Relaxed structures from a DFT study of Co(CH2CHCH2) adsorbed on Co(0001)

They can include metastable forms and reference structures, such as a clean host or a free molecule. Learned potentials proposed many of the starting structures, and made any amorphous part.

A slab (C3Co65H5, net moment 105.1 μB), relaxed in rev-vdW-DF2 with the first 32 atoms held:
73
Lattice="9.913 0 0 -4.9565 8.5849 0 0 0 22.5" pbc="T T F"
Co 0 1.431 6
Co 2.478 1.431 6
Co 4.957 1.431 6
Co 7.435 1.431 6
Co -1.239 3.577 6
Co 1.239 3.577 6
Co 3.717 3.577 6
Co 6.196 3.577 6
Co -2.478 5.723 6
Co 0 5.723 6
Co 2.478 5.723 6
Co 4.957 5.723 6
Co -3.717 7.87 6
Co -1.239 7.87 6
Co 1.239 7.87 6
Co 3.717 7.87 6
Co 1.239 0.715 8.001
Co 3.717 0.715 8.001
Co 6.196 0.715 8.001
Co 8.674 0.715 8.001
Co 0 2.862 8.001
Co 2.478 2.862 8.001
Co 4.957 2.862 8.001
Co 7.435 2.862 8.001
Co -1.239 5.008 8.001
Co 1.239 5.008 8.001
Co 3.717 5.008 8.001
Co 6.196 5.008 8.001
Co -2.478 7.154 8.001
Co 0 7.154 8.001
Co 2.478 7.154 8.001
Co 4.957 7.154 8.001
Co -0.017 1.407 10.034
Co 2.481 1.431 10.031
Co 4.968 1.428 10.041
Co -1.234 3.58 10.037
Co 1.262 3.594 9.999
Co 3.722 3.577 10.036
Co 6.185 3.589 10
Co -2.474 5.714 10.04
Co 0.004 5.709 10.035
Co 2.486 5.737 10.05
Co 4.957 5.726 10.038
Co -3.707 7.864 10.029
Co -1.236 7.866 10.028
Co 1.244 7.865 10.049
Co 7.449 1.418 10.054
Co 3.719 7.89 10.084
Co 0.107 2.828 11.917
Co 7.356 2.876 11.934
Co 1.257 0.692 11.968
Co 3.712 0.706 11.97
Co 6.171 0.694 12.011
Co 2.5 2.855 11.971
Co 4.946 2.861 11.968
Co -1.234 5.004 12.041
Co 1.237 4.997 11.985
Co 3.724 5.004 11.976
Co 6.197 5.011 11.986
Co -2.47 7.142 11.976
Co -0.032 7.121 11.951
Co 4.989 7.148 11.969
Co 2.491 7.157 12.026
Co 8.666 0.763 12.215
Co -1.205 3.183 13.65
C 2.443 8.509 13.722
H 2.47 7.402 13.945
H 6.379 0.327 13.971
C 8.454 0.651 14.401
H 9.379 0.106 14.616
C 8.246 1.901 15.085
H 7.204 2.163 15.323
H -0.952 2.13 15.888

A slab (C3Co65H5, net moment 105.3 μB), relaxed in rev-vdW-DF2 with the first 32 atoms held:
73
Lattice="9.913 0 0 -4.9565 8.5849 0 0 0 22.5" pbc="T T F"
Co 0 1.431 6
Co 2.478 1.431 6
Co 4.957 1.431 6
Co 7.435 1.431 6
Co -1.239 3.577 6
Co 1.239 3.577 6
Co 3.717 3.577 6
Co 6.196 3.577 6
Co -2.478 5.723 6
Co 0 5.723 6
Co 2.478 5.723 6
Co 4.957 5.723 6
Co -3.717 7.87 6
Co -1.239 7.87 6
Co 1.239 7.87 6
Co 3.717 7.87 6
Co 1.239 0.715 8.001
Co 3.717 0.715 8.001
Co 6.196 0.715 8.001
Co 8.674 0.715 8.001
Co 0 2.862 8.001
Co 2.478 2.862 8.001
Co 4.957 2.862 8.001
Co 7.435 2.862 8.001
Co -1.239 5.008 8.001
Co 1.239 5.008 8.001
Co 3.717 5.008 8.001
Co 6.196 5.008 8.001
Co -2.478 7.154 8.001
Co 0 7.154 8.001
Co 2.478 7.154 8.001
Co 4.957 7.154 8.001
Co 0 1.416 10.004
Co 2.48 1.43 10.025
Co 4.965 1.433 10.048
Co 1.248 3.584 10.036
Co 3.733 3.568 10.049
Co -2.493 5.723 9.996
Co 0.02 5.718 10.025
Co 4.951 5.713 10.038
Co -3.717 7.866 10.033
Co -1.234 7.862 10.024
Co 1.245 7.878 10.041
Co 3.714 7.853 10.033
Co 7.439 1.438 10.069
Co -1.242 3.566 10.054
Co 6.217 3.565 10.073
Co 2.474 5.713 10.054
Co 3.694 0.702 11.949
Co -1.262 5.101 11.94
Co 1.248 0.705 11.971
Co 6.195 0.712 12.014
Co 8.714 0.679 11.953
Co 0.058 2.804 11.963
Co 2.487 2.858 11.975
Co 4.972 2.874 12.024
Co 3.705 5.004 11.987
Co 6.197 5.042 11.964
Co 2.472 7.134 11.981
Co 4.957 7.145 11.975
Co -2.482 7.17 11.966
Co 0.002 7.156 11.97
Co 1.204 4.985 12.051
Co 7.447 2.825 12.152
C 6.234 2.06 13.709
Co -0.914 3.881 13.715
H 6.02 0.959 13.883
H 5.332 2.634 14.041
C 7.445 2.419 14.466
H 8.095 1.565 14.69
C 7.678 3.617 15.185
H 6.918 4.405 15.186
H -1.593 3.567 16.074

A slab (C3Co65H5, net moment 105.2 μB), relaxed in rev-vdW-DF2 with the first 32 atoms held:
73
Lattice="9.913 0 0 -4.9565 8.5849 0 0 0 22.5" pbc="T T F"
Co 0 1.431 6
Co 2.478 1.431 6
Co 4.957 1.431 6
Co 7.435 1.431 6
Co -1.239 3.577 6
Co 1.239 3.577 6
Co 3.717 3.577 6
Co 6.196 3.577 6
Co -2.478 5.723 6
Co 0 5.723 6
Co 2.478 5.723 6
Co 4.957 5.723 6
Co -3.717 7.87 6
Co -1.239 7.87 6
Co 1.239 7.87 6
Co 3.717 7.87 6
Co 1.239 0.715 8.001
Co 3.717 0.715 8.001
Co 6.196 0.715 8.001
Co 8.674 0.715 8.001
Co 0 2.862 8.001
Co 2.478 2.862 8.001
Co 4.957 2.862 8.001
Co 7.435 2.862 8.001
Co -1.239 5.008 8.001
Co 1.239 5.008 8.001
Co 3.717 5.008 8.001
Co 6.196 5.008 8.001
Co -2.478 7.154 8.001
Co 0 7.154 8.001
Co 2.478 7.154 8.001
Co 4.957 7.154 8.001
Co 2.475 1.424 10.026
Co 4.974 1.428 10.015
Co 7.445 1.42 10.03
Co -1.225 3.57 10.042
Co 1.244 3.588 10.042
Co 3.727 3.572 10.023
Co 6.202 3.577 10.028
Co -2.465 5.715 10.023
Co 2.467 5.711 10.04
Co 4.963 5.725 10.03
Co -3.712 7.88 10.031
Co 1.237 7.861 10.043
Co 3.723 7.868 10.032
Co 0.012 1.436 10.056
Co 0.004 5.724 10.079
Co -1.221 7.86 10.06
Co 1.264 0.705 12.02
Co 6.207 0.726 11.97
Co 8.687 0.716 11.977
Co 3.722 0.798 11.98
Co 7.413 2.836 11.954
Co 0.027 2.86 12.007
Co 2.498 2.865 11.955
Co 4.963 2.873 11.968
Co -1.288 4.96 12.001
Co 3.72 5.005 11.96
Co 6.174 4.996 11.97
Co -2.539 7.117 11.98
Co 2.512 7.158 11.953
Co 4.959 7.155 11.977
Co 1.219 5.037 12.08
Co 0.056 7.165 12.093
C -0.013 4.491 13.707
Co -1.382 7.962 13.685
H -1.114 4.709 13.877
C 0.817 5.646 14.015
H 0.24 3.529 14.186
C 0.183 6.938 14.39
H 1.804 5.466 14.461
H 0.906 7.658 14.798
H -0.623 6.748 15.157

A slab (C3Co65H5, net moment 105.4 μB), relaxed in rev-vdW-DF2 with the first 32 atoms held:
73
Lattice="9.913 0 0 -4.9565 8.5849 0 0 0 22.5" pbc="T T F"
Co 0 1.431 6
Co 2.478 1.431 6
Co 4.957 1.431 6
Co 7.435 1.431 6
Co -1.239 3.577 6
Co 1.239 3.577 6
Co 3.717 3.577 6
Co 6.196 3.577 6
Co -2.478 5.723 6
Co 0 5.723 6
Co 2.478 5.723 6
Co 4.957 5.723 6
Co -3.717 7.87 6
Co -1.239 7.87 6
Co 1.239 7.87 6
Co 3.717 7.87 6
Co 1.239 0.715 8.001
Co 3.717 0.715 8.001
Co 6.196 0.715 8.001
Co 8.674 0.715 8.001
Co 0 2.862 8.001
Co 2.478 2.862 8.001
Co 4.957 2.862 8.001
Co 7.435 2.862 8.001
Co -1.239 5.008 8.001
Co 1.239 5.008 8.001
Co 3.717 5.008 8.001
Co 6.196 5.008 8.001
Co -2.478 7.154 8.001
Co 0 7.154 8.001
Co 2.478 7.154 8.001
Co 4.957 7.154 8.001
Co 0.009 1.422 10.035
Co 2.488 1.423 10.041
Co 4.946 1.422 10.043
Co 7.442 1.439 10.041
Co -1.242 3.562 10.03
Co 1.241 3.573 10.032
Co 3.722 3.576 10.03
Co 6.205 3.562 10.03
Co 0.019 5.744 10.011
Co 2.482 5.723 10.033
Co 4.94 5.739 9.986
Co 1.244 7.873 10.04
Co 3.723 7.878 10.038
Co -2.471 5.735 10.055
Co -3.689 7.846 10.073
Co -1.245 7.855 10.075
Co -1.144 4.962 11.941
Co 6.099 5 11.914
Co 1.219 0.707 11.963
Co 3.701 0.706 12.019
Co 6.232 0.748 11.956
Co 8.676 0.725 11.986
Co 0.01 2.842 11.986
Co 2.48 2.859 11.967
Co 4.958 2.855 11.98
Co 1.263 5 11.967
Co 3.704 5.001 11.967
Co 0.031 7.153 12.015
Co 2.488 7.155 11.97
Co 4.943 7.153 11.97
Co 7.431 2.896 12.071
Co -2.462 7.096 12.21
Co -2.491 4.893 13.686
C -1.189 7.964 13.718
H 3.749 0.493 13.918
H -0.17 7.568 13.979
C -2.239 7.268 14.444
H -3.171 7.817 14.613
C -2.028 6.071 15.2
H -0.99 5.792 15.43
H -2.752 5.857 15.997

A slab (C3Co65H5, net moment 105.2 μB), relaxed in rev-vdW-DF2 with the first 32 atoms held:
73
Lattice="9.913 0 0 -4.9565 8.5849 0 0 0 22.5" pbc="T T F"
Co 0 1.431 6
Co 2.478 1.431 6
Co 4.957 1.431 6
Co 7.435 1.431 6
Co -1.239 3.577 6
Co 1.239 3.577 6
Co 3.717 3.577 6
Co 6.196 3.577 6
Co -2.478 5.723 6
Co 0 5.723 6
Co 2.478 5.723 6
Co 4.957 5.723 6
Co -3.717 7.87 6
Co -1.239 7.87 6
Co 1.239 7.87 6
Co 3.717 7.87 6
Co 1.239 0.715 8.001
Co 3.717 0.715 8.001
Co 6.196 0.715 8.001
Co 8.674 0.715 8.001
Co 0 2.862 8.001
Co 2.478 2.862 8.001
Co 4.957 2.862 8.001
Co 7.435 2.862 8.001
Co -1.239 5.008 8.001
Co 1.239 5.008 8.001
Co 3.717 5.008 8.001
Co 6.196 5.008 8.001
Co -2.478 7.154 8.001
Co 0 7.154 8.001
Co 2.478 7.154 8.001
Co 4.957 7.154 8.001
Co -0.01 1.42 10.039
Co 2.485 1.433 10.03
Co 4.97 1.424 10.024
Co -1.241 3.569 10.042
Co 1.245 3.576 10.032
Co 3.723 3.589 10.031
Co -2.461 5.721 10.015
Co 0.011 5.714 10.031
Co 4.953 5.717 10.025
Co -3.708 7.865 10.023
Co -1.232 7.87 10.028
Co 1.253 7.864 10.043
Co 3.722 7.881 10.042
Co 7.44 1.432 10.079
Co 6.214 3.569 10.06
Co 2.49 5.729 10.057
Co 1.242 0.714 11.96
Co 3.697 0.705 11.97
Co 6.148 0.669 12.003
Co 4.896 2.826 11.98
Co 0.034 2.866 11.952
Co 2.482 2.864 11.978
Co -1.227 5.02 11.97
Co 1.253 5.01 11.977
Co 3.743 4.999 12.02
Co 6.2 5.093 11.98
Co -0.021 7.13 11.955
Co -2.471 7.167 11.969
Co 2.506 7.154 12.007
Co 4.977 7.159 11.955
Co 8.654 0.748 12.08
Co 7.491 2.875 12.092
C 7.43 0.21 13.711
Co 6.053 3.672 13.684
H 6.33 0.427 13.879
C 8.259 1.367 14.014
H 2.729 7.834 14.192
C 7.623 2.659 14.39
H -0.665 1.19 14.459
H -1.567 3.381 14.795
H 6.82 2.469 15.16
